Relaxed structures: Pnma GeS(100) on Pbcn AlTaO4(001)

3 cells of GeS(100) on 1 of AlTaO4(001), with [001] along [100]; the film is strained by +4.2% and +1.2% in the plane and −1.3% along its normal. The learned potential PET-MAD placed the film on the substrate, for up to three pairs of terminations. DFT then relaxed up to 6 Å on each side of the interface, with the rest of the substrate held and the rest of the film rigid, and the same atoms of each slab alone.

The strained slab of Pnma GeS(100) alone (30 Ge and 30 S atoms), relaxed in r2SCAN+rVV10:
60
Lattice="4.4625 0 0 0 11.259 0 0 0 38.4" pbc="T T F"
Ge 2.564 2.16 7.481
Ge 2.563 5.914 7.48
Ge 2.562 9.667 7.48
S 4.14 0.283 7.761
S 4.139 4.037 7.76
S 4.139 7.791 7.761
S 1.924 2.16 9.788
S 1.924 5.914 9.788
S 1.922 9.666 9.786
Ge 0.346 0.283 10.078
Ge 0.347 4.037 10.076
Ge 0.345 7.789 10.078
Ge 3.716 2.156 12.704
Ge 3.716 5.909 12.704
Ge 3.716 9.662 12.704
S 2.144 0.282 13.006
S 2.144 4.035 13.006
S 2.144 7.788 13.006
S 4.375 2.159 15.033
S 4.375 5.913 15.033
S 4.375 9.665 15.033
Ge 1.485 0.279 15.336
Ge 1.485 4.031 15.336
Ge 1.485 7.784 15.336
Ge 2.643 2.196 17.891
Ge 2.643 5.949 17.891
Ge 2.643 9.702 17.891
S 4.212 0.315 18.194
S 4.212 4.068 18.194
S 4.212 7.821 18.194
S 1.986 2.194 20.219
S 1.986 5.947 20.219
S 1.986 9.7 20.219
Ge 0.415 0.32 20.522
Ge 0.415 4.073 20.522
Ge 0.415 7.826 20.522
Ge 3.716 2.156 23.082
Ge 3.716 5.909 23.082
Ge 3.716 9.662 23.082
S 2.144 0.282 23.384
S 2.144 4.035 23.384
S 2.144 7.788 23.384
S 4.375 2.159 25.411
S 4.375 5.913 25.411
S 4.375 9.665 25.411
Ge 1.485 0.279 25.714
Ge 1.485 4.031 25.714
Ge 1.485 7.784 25.714
Ge 2.567 2.168 28.348
Ge 2.567 5.921 28.348
Ge 2.567 9.674 28.348
S 4.143 0.289 28.649
S 4.143 4.042 28.649
S 4.143 7.795 28.649
S 1.892 2.165 30.652
S 1.892 5.918 30.652
S 1.892 9.671 30.652
Ge 0.313 0.287 30.952
Ge 0.313 4.04 30.952
Ge 0.313 7.793 30.952
